Relaxed structures from a DFT study of O on As's site at the As core of the 30° Shockley partial in GaAs (F-43m)

They can include metastable forms and reference structures, such as a clean host or a free molecule. Learned potentials proposed many of the starting structures, and made any amorphous part.

The defect in the dipole's cell (As287Ga288O, charge +1), relaxed in r2SCAN:
576
Lattice="21.4436 -19.6645 0.9696 20.3312 19.6645 -0.8532 0 0 16.0337" pbc="T T T"
As 12.498 9.409 -0.358
Ga 28.724 10.236 -0.287
As 17.208 6.134 -0.181
As 24.158 6.122 -0.152
Ga 26.463 6.94 -0.206
As 19.495 9.395 -0.164
As 26.43 9.395 -0.21
Ga 14.835 10.218 -0.231
Ga 21.812 10.209 -0.159
As 14.854 12.676 -0.206
Ga 24.115 13.483 -0.155
As 21.922 2.846 -0.07
Ga 17.273 3.685 -0.108
Ga 24.226 3.669 -0.097
Ga 19.53 6.943 -0.149
As 21.806 12.664 -0.125
Ga 17.186 13.487 -0.134
As 17.243 15.942 -0.051
As 24.127 15.94 -0.082
Ga 22.033 0.393 0.047
Ga 19.572 16.773 -0.026
Ga 15.208 0.412 0.068
Ga 26.862 -2.866 0.237
As 12.953 -0.443 0.16
Ga 12.982 -2.905 0.3
As 29.292 -6.956 0.405
As 31.638 -3.594 0.395
Ga 10.718 -6.259 0.492
Ga 31.619 -6.076 0.497
As 10.736 -3.835 0.518
As 8.39 -6.99 0.596
Ga 6.082 -2.872 0.731
Ga 33.993 -2.809 0.859
As 6.089 -0.379 0.853
Ga 3.827 0.422 0.939
As 41.207 -0.428 1.087
Ga 38.919 0.409 1.152
As 4.116 2.858 1.179
As 34.154 -0.367 1.274
Ga 6.477 3.527 1.437
As 6.648 6.02 1.429
Ga 34.483 3.75 1.501
As 34.522 6.194 1.533
Ga 8.97 6.898 1.542
Ga 11.325 10.244 1.617
As 11.433 2.799 1.689
As 32.186 2.997 1.673
As 13.711 6.138 1.723
Ga 29.909 7.002 1.671
As 29.89 9.445 1.693
As 9.479 -0.464 1.811
Ga 13.786 3.686 1.814
Ga 27.682 3.678 1.849
As 27.625 6.136 1.789
Ga 16.044 6.953 1.81
As 16.01 9.405 1.787
As 22.968 9.393 1.841
Ga 18.337 10.215 1.839
Ga 25.276 10.209 1.802
As 25.264 12.664 1.832
As 18.448 2.856 1.914
As 25.387 2.852 1.911
Ga 20.761 3.671 1.922
As 20.692 6.123 1.863
Ga 23.004 6.939 1.853
As 18.339 12.669 1.873
Ga 20.658 13.484 1.89
As 23.224 -0.428 2.05
As 30.04 -0.414 1.955
Ga 25.523 0.398 2.01
As 20.695 15.937 1.972
Ga 23.006 16.761 1.953
As 16.284 -0.415 2.12
Ga 11.743 0.375 2.104
Ga 18.585 0.406 2.074
As 18.709 -16.791 2.198
Ga 21.013 -15.957 2.156
As 21.095 -13.505 2.241
As 21.045 -3.69 2.193
Ga 16.413 -2.87 2.223
Ga 23.359 -2.88 2.192
Ga 16.493 -12.668 2.307
Ga 23.413 -12.687 2.25
As 16.499 -10.218 2.333
As 23.444 -10.233 2.283
Ga 18.807 -9.406 2.287
Ga 25.77 -9.429 2.324
As 18.788 -6.954 2.274
As 25.768 -6.972 2.303
Ga 21.101 -6.142 2.256
As 14.118 -3.7 2.312
As 28.051 -3.689 2.285
Ga 30.37 -2.826 2.321
Ga 14.157 -6.155 2.355
Ga 28.091 -6.145 2.378
Ga 9.519 -2.9 2.432
Ga 32.164 0.656 2.375
As 30.444 -10.287 2.494
Ga 11.873 -9.43 2.467
As 11.859 -6.983 2.5
As 32.788 -6.945 2.538
Ga 7.234 -6.19 2.614
As 7.248 -3.736 2.662
Ga 35.131 -6.153 2.756
As 35.183 -3.696 2.841
Ga 7.272 0.691 2.76
Ga 37.538 -2.892 2.933
As 2.8 -0.444 2.964
Ga 0.52 0.412 3.028
As 37.779 -0.438 3.141
O 7.091 2.633 3.086
Ga 35.497 0.366 3.239
As 35.607 2.856 3.457
As 10.203 6.123 3.611
Ga 33.375 6.995 3.559
Ga 10.744 3.772 3.749
Ga 31.081 3.85 3.688
As 31.048 6.266 3.678
Ga 12.565 6.967 3.713
As 12.509 9.426 3.655
Ga 28.737 10.234 3.718
As 28.841 2.859 3.841
As 17.21 6.13 3.832
Ga 26.47 6.951 3.799
As 19.502 9.399 3.845
As 26.435 9.405 3.796
Ga 14.847 10.231 3.78
Ga 21.82 10.217 3.85
As 14.848 12.689 3.806
As 14.96 2.856 3.861
As 21.927 2.85 3.937
Ga 17.288 3.677 3.902
Ga 24.228 3.67 3.909
As 24.166 6.125 3.854
Ga 19.533 6.944 3.861
As 21.824 12.676 3.881
Ga 17.182 13.491 3.881
Ga 24.138 13.5 3.854
As 24.189 15.966 3.922
Ga 22.069 0.398 4.045
Ga 28.912 0.377 3.98
As 17.226 15.944 3.971
Ga 19.553 16.772 3.992
As 19.773 -0.42 4.069
As 26.628 -0.428 4.058
Ga 15.077 0.409 4.098
As 22.131 -16.79 4.161
Ga 17.566 -15.963 4.225
Ga 24.437 -15.954 4.152
As 17.58 -3.691 4.223
As 24.532 -3.703 4.221
Ga 19.883 -2.872 4.189
As 12.751 -0.44 4.204
As 17.631 -13.505 4.294
As 24.572 -13.503 4.253
Ga 19.939 -12.684 4.256
Ga 26.908 -12.686 4.319
As 19.96 -10.228 4.289
As 26.945 -10.232 4.344
Ga 22.276 -9.414 4.284
As 15.327 -6.961 4.344
As 22.263 -6.961 4.27
Ga 24.586 -6.157 4.293
Ga 17.631 -6.144 4.281
Ga 12.941 -2.893 4.308
Ga 26.848 -2.873 4.253
As 13.046 -10.232 4.437
Ga 15.347 -9.41 4.35
As 29.297 -6.945 4.409
As 31.655 -3.59 4.4
Ga 29.278 -9.417 4.461
Ga 10.666 -6.121 4.485
Ga 31.626 -6.073 4.502
As 10.625 -3.632 4.496
As 8.383 -6.978 4.603
Ga 6.179 -2.864 4.691
As 6.399 -0.366 4.82
Ga 34.034 -2.847 4.853
Ga 4.042 0.399 4.924
Ga 32.25 0.651 4.859
Ga 6.579 3.518 4.904
As 41.135 -0.429 5.124
As 4.212 2.848 5.13
Ga 38.849 0.413 5.199
As 34.373 -0.433 5.271
As 6.674 6.026 5.269
Ga 34.504 3.757 5.482
As 34.529 6.198 5.543
As 32.223 2.977 5.637
Ga 8.977 6.915 5.579
Ga 11.327 10.25 5.634
Ga 29.902 7.011 5.708
As 29.888 9.451 5.713
As 11.522 2.782 5.84
Ga 27.673 3.683 5.827
As 13.717 6.13 5.754
As 27.619 6.14 5.798
Ga 16.048 6.953 5.824
As 16.013 9.406 5.795
As 22.968 9.391 5.85
Ga 18.341 10.215 5.847
Ga 25.275 10.203 5.812
As 25.26 12.656 5.846
As 30.242 -0.355 5.949
As 18.456 2.857 5.927
As 25.379 2.852 5.921
Ga 13.85 3.677 5.869
Ga 20.767 3.671 5.932
As 20.694 6.124 5.872
Ga 23.006 6.937 5.859
As 18.347 12.669 5.877
Ga 20.667 13.488 5.894
Ga 23.03 16.776 5.945
Ga 18.607 0.406 6.049
Ga 25.485 0.397 6.049
As 20.715 15.943 5.969
As 16.314 -0.423 6.071
As 23.196 -0.43 6.078
As 18.698 -16.789 6.219
Ga 21.007 -15.955 6.183
As 21.041 -3.691 6.209
Ga 16.415 -2.877 6.216
Ga 23.354 -2.881 6.206
As 21.091 -13.501 6.253
Ga 16.498 -12.664 6.316
Ga 23.409 -12.679 6.253
As 16.499 -10.214 6.348
As 23.445 -10.226 6.291
Ga 18.807 -9.405 6.3
Ga 25.773 -9.42 6.339
As 18.786 -6.953 6.29
As 25.775 -6.962 6.313
Ga 21.098 -6.143 6.27
As 14.121 -3.709 6.293
As 28.074 -3.668 6.289
Ga 30.398 -2.788 6.318
Ga 11.662 0.334 6.287
Ga 11.873 -9.433 6.44
As 11.859 -6.988 6.436
Ga 14.16 -6.162 6.35
Ga 28.102 -6.13 6.384
As 30.447 -10.275 6.489
As 32.786 -6.94 6.548
Ga 7.224 -6.189 6.626
Ga 9.533 -3.003 6.631
As 7.223 -3.739 6.699
Ga 35.128 -6.149 6.778
As 35.168 -3.691 6.878
As 2.854 -0.422 6.911
Ga 37.518 -2.879 6.956
Ga 0.566 0.418 6.983
Ga 7.362 0.449 6.951
As 7.767 2.867 7.103
As 37.694 -0.419 7.199
As 9.526 -0.608 7.255
Ga 35.399 0.445 7.332
As 35.59 2.904 7.48
As 10.166 6.085 7.612
Ga 33.367 7.003 7.566
Ga 10.137 3.616 7.651
Ga 31.082 3.733 7.674
As 31.067 6.187 7.677
Ga 12.505 6.941 7.719
As 12.501 9.409 7.661
Ga 28.721 10.236 7.727
As 28.813 2.884 7.839
As 17.217 6.137 7.845
Ga 26.462 6.938 7.811
As 26.429 9.392 7.806
Ga 14.838 10.22 7.787
As 14.857 12.678 7.812
Ga 28.999 0.438 7.913
As 15 2.851 7.902
Ga 17.305 3.688 7.922
Ga 24.226 3.668 7.922
As 24.158 6.121 7.866
Ga 19.536 6.946 7.871
As 19.499 9.398 7.856
Ga 21.815 10.211 7.859
As 21.809 12.665 7.892
Ga 17.189 13.489 7.883
Ga 24.118 13.481 7.864
As 24.139 15.936 7.935
As 26.7 -0.416 8.034
As 21.922 2.847 7.952
As 17.248 15.944 7.967
Ga 19.579 16.777 7.991
As 22.2 -16.787 8.148
As 19.73 -0.419 8.09
Ga 15.236 0.405 8.085
Ga 22.033 0.393 8.068
Ga 17.567 -15.957 8.245
Ga 24.534 -15.954 8.154
As 24.59 -13.508 8.242
As 17.561 -3.685 8.236
As 24.543 -3.696 8.228
Ga 19.869 -2.871 8.2
As 12.989 -0.464 8.187
As 17.632 -13.499 8.307
Ga 26.941 -12.765 8.277
Ga 19.942 -12.681 8.269
As 26.964 -10.282 8.328
As 19.964 -10.226 8.299
Ga 22.28 -9.413 8.294
As 22.271 -6.959 8.279
Ga 24.593 -6.151 8.302
Ga 17.617 -6.14 8.294
Ga 12.993 -2.926 8.319
Ga 26.861 -2.865 8.254
As 13.023 -10.21 8.448
Ga 15.334 -9.408 8.362
As 15.309 -6.956 8.358
As 29.293 -6.949 8.416
As 31.638 -3.592 8.411
Ga 29.28 -9.422 8.465
Ga 10.729 -6.3 8.492
Ga 31.62 -6.072 8.513
As 10.758 -3.891 8.504
As 8.387 -6.99 8.607
Ga 6.101 -2.892 8.731
Ga 33.993 -2.808 8.876
As 6.145 -0.417 8.871
Ga 3.901 0.44 8.967
As 41.214 -0.424 9.107
Ga 38.924 0.412 9.17
As 4.23 2.88 9.186
Ga 6.59 3.685 9.189
As 34.151 -0.365 9.291
As 6.646 6.133 9.358
Ga 34.48 3.754 9.52
As 34.52 6.198 9.553
Ga 8.985 6.933 9.575
Ga 11.331 10.256 9.638
As 11.426 2.807 9.713
As 32.183 2.998 9.69
As 13.698 6.133 9.747
Ga 29.906 7.005 9.688
As 29.887 9.448 9.71
As 9.583 -0.618 9.781
Ga 13.746 3.68 9.832
As 27.624 6.136 9.807
Ga 16.03 6.95 9.829
As 16.007 9.404 9.805
Ga 25.275 10.204 9.82
As 25.264 12.656 9.849
As 18.452 2.855 9.949
As 25.386 2.851 9.93
Ga 20.764 3.67 9.948
Ga 27.681 3.678 9.867
As 20.692 6.122 9.884
Ga 23.003 6.937 9.872
As 22.967 9.39 9.86
Ga 18.334 10.215 9.856
As 18.341 12.67 9.89
Ga 20.661 13.487 9.907
As 30.038 -0.413 9.972
Ga 25.523 0.397 10.028
As 20.707 15.943 9.987
Ga 23.022 16.773 9.967
As 16.286 -0.416 10.149
As 23.223 -0.43 10.07
Ga 11.765 0.393 10.107
Ga 18.586 0.405 10.097
As 18.732 -16.789 10.215
Ga 21.047 -15.96 10.175
As 21.044 -3.69 10.212
Ga 16.412 -2.87 10.244
Ga 23.36 -2.883 10.213
As 21.108 -13.506 10.255
Ga 16.493 -12.665 10.326
Ga 23.429 -12.691 10.262
As 23.451 -10.237 10.296
Ga 25.783 -9.45 10.33
Ga 18.807 -9.405 10.307
As 18.787 -6.953 10.294
As 25.774 -6.987 10.314
Ga 21.101 -6.143 10.275
As 14.117 -3.702 10.34
As 28.051 -3.689 10.301
Ga 30.37 -2.826 10.337
As 16.498 -10.215 10.353
Ga 14.153 -6.156 10.377
Ga 28.092 -6.145 10.393
Ga 9.555 -3.004 10.434
Ga 32.162 0.657 10.392
As 30.452 -10.261 10.499
Ga 11.872 -9.431 10.488
As 11.855 -6.986 10.523
As 32.793 -6.936 10.553
Ga 7.232 -6.194 10.631
As 7.248 -3.748 10.684
Ga 35.135 -6.149 10.774
Ga 7.495 0.421 10.76
As 35.186 -3.692 10.857
Ga 37.54 -2.89 10.949
As 2.827 -0.424 10.975
Ga 0.541 0.419 11.04
As 37.778 -0.436 11.154
As 7.787 2.835 11.249
Ga 35.496 0.368 11.253
As 35.611 2.858 11.47
Ga 10.159 3.586 11.634
As 10.167 6.07 11.611
Ga 33.373 7.001 11.579
Ga 31.079 3.852 11.705
As 31.047 6.268 11.695
Ga 12.495 6.936 11.721
As 12.497 9.407 11.669
Ga 28.735 10.235 11.737
As 17.197 6.126 11.849
Ga 26.47 6.95 11.817
As 26.435 9.403 11.814
Ga 14.831 10.222 11.796
As 14.846 12.683 11.823
As 14.923 2.856 11.88
As 28.84 2.859 11.859
Ga 17.256 3.674 11.923
Ga 24.229 3.669 11.929
As 24.166 6.124 11.873
Ga 19.522 6.939 11.878
As 19.494 9.393 11.862
Ga 21.813 10.21 11.867
As 21.817 12.667 11.899
Ga 17.178 13.488 11.896
Ga 24.13 13.487 11.87
As 24.178 15.947 11.94
Ga 28.912 0.376 11.998
As 21.928 2.848 11.959
As 17.227 15.943 11.986
Ga 19.553 16.772 12.003
As 19.771 -0.421 12.091
As 26.628 -0.432 12.076
Ga 15.056 0.412 12.118
Ga 22.068 0.396 12.065
As 22.188 -16.785 12.173
Ga 17.573 -15.962 12.235
Ga 24.519 -15.955 12.176
As 17.578 -3.69 12.244
As 24.537 -3.715 12.238
Ga 19.881 -2.873 12.208
As 12.728 -0.428 12.233
As 17.638 -13.504 12.309
As 24.584 -13.504 12.271
Ga 19.949 -12.685 12.271
Ga 26.916 -12.704 12.334
As 19.966 -10.229 12.304
Ga 22.284 -9.418 12.3
As 22.268 -6.965 12.286
Ga 24.595 -6.174 12.311
Ga 17.629 -6.142 12.301
Ga 12.934 -2.879 12.329
Ga 26.85 -2.877 12.271
As 26.957 -10.245 12.361
Ga 15.344 -9.407 12.37
As 15.323 -6.959 12.366
As 29.298 -6.941 12.425
As 31.656 -3.588 12.416
As 13.042 -10.226 12.462
Ga 29.285 -9.412 12.476
Ga 10.664 -6.123 12.516
Ga 31.627 -6.069 12.518
As 10.626 -3.639 12.537
As 8.379 -6.978 12.625
Ga 6.164 -2.896 12.737
As 6.405 -0.43 12.826
Ga 34.035 -2.845 12.868
Ga 4.075 0.412 12.94
Ga 32.249 0.651 12.875
As 41.135 -0.427 13.127
Ga 38.849 0.414 13.208
As 4.239 2.867 13.203
As 34.373 -0.431 13.286
Ga 6.584 3.669 13.298
As 6.652 6.122 13.378
Ga 34.505 3.756 13.495
As 34.531 6.198 13.558
Ga 8.986 6.932 13.567
Ga 11.329 10.256 13.642
As 32.223 2.978 13.652
Ga 29.903 7.013 13.726
As 29.888 9.453 13.732
As 11.367 2.794 13.757
Ga 13.713 3.658 13.846
Ga 27.674 3.683 13.845
As 13.682 6.117 13.756
As 27.62 6.141 13.816
Ga 16.018 6.939 13.835
As 16.001 9.395 13.81
Ga 25.274 10.202 13.829
As 18.442 2.856 13.941
As 25.381 2.851 13.939
Ga 20.757 3.669 13.949
As 20.691 6.122 13.887
Ga 23.003 6.935 13.875
As 22.965 9.388 13.866
Ga 18.329 10.207 13.863
As 18.34 12.662 13.894
As 25.258 12.654 13.864
Ga 20.66 13.482 13.91
As 30.242 -0.356 13.966
As 20.705 15.937 13.984
Ga 23.017 16.771 13.956
As 16.299 -0.418 14.091
As 23.198 -0.434 14.095
Ga 18.595 0.406 14.067
Ga 25.487 0.396 14.066
As 18.706 -16.788 14.225
Ga 21.019 -15.956 14.183
As 21.043 -3.693 14.225
Ga 16.409 -2.871 14.236
Ga 23.356 -2.886 14.22
As 21.1 -13.503 14.269
Ga 16.5 -12.664 14.329
Ga 23.42 -12.681 14.276
As 23.451 -10.23 14.31
Ga 18.81 -9.406 14.315
As 18.787 -6.954 14.306
As 25.783 -6.98 14.337
Ga 21.1 -6.146 14.285
As 14.113 -3.699 14.315
As 28.075 -3.672 14.308
Ga 30.399 -2.79 14.336
Ga 11.61 0.395 14.304
As 16.501 -10.215 14.363
Ga 25.787 -9.446 14.367
Ga 14.156 -6.153 14.371
Ga 28.104 -6.135 14.404
As 30.452 -10.262 14.508
Ga 11.87 -9.421 14.467
As 11.853 -6.972 14.473
As 32.788 -6.935 14.564
Ga 7.223 -6.192 14.654
As 7.215 -3.745 14.742
Ga 9.512 -2.971 14.669
Ga 35.128 -6.147 14.793
As 35.169 -3.689 14.893
As 2.835 -0.428 14.899
Ga 37.519 -2.879 14.97
Ga 0.551 0.416 14.99
Ga 7.329 0.445 14.955
As 37.695 -0.419 15.21
As 9.495 -0.57 15.306
Ga 35.4 0.444 15.346
As 7.718 2.848 15.406
As 35.59 2.902 15.491
As 10.163 6.09 15.617
Ga 33.369 7.001 15.582
Ga 10.103 3.627 15.656
Ga 31.084 3.732 15.69
As 31.068 6.186 15.693
Ga 12.501 6.942 15.728
Ga 29 0.438 15.93
As 14.953 2.852 15.874
As 28.815 2.883 15.856
As 19.729 -0.419 16.103
As 26.702 -0.417 16.052
As 22.164 -16.79 16.17
Ga 24.482 -15.955 16.16
As 24.544 -3.697 16.243
Ga 19.869 -2.871 16.214
Ga 17.566 -15.958 16.252
As 17.633 -13.501 16.32
As 24.58 -13.51 16.277
Ga 19.942 -12.683 16.281
As 19.965 -10.228 16.313
Ga 22.281 -9.413 16.31
As 22.272 -6.96 16.294
Ga 24.594 -6.152 16.316
Ga 17.619 -6.14 16.308
As 17.562 -3.686 16.25
Ga 26.935 -12.774 16.376
As 26.962 -10.292 16.391
Ga 15.335 -9.408 16.377
As 15.311 -6.956 16.372
As 13.025 -10.212 16.464
Ga 29.28 -9.432 16.49
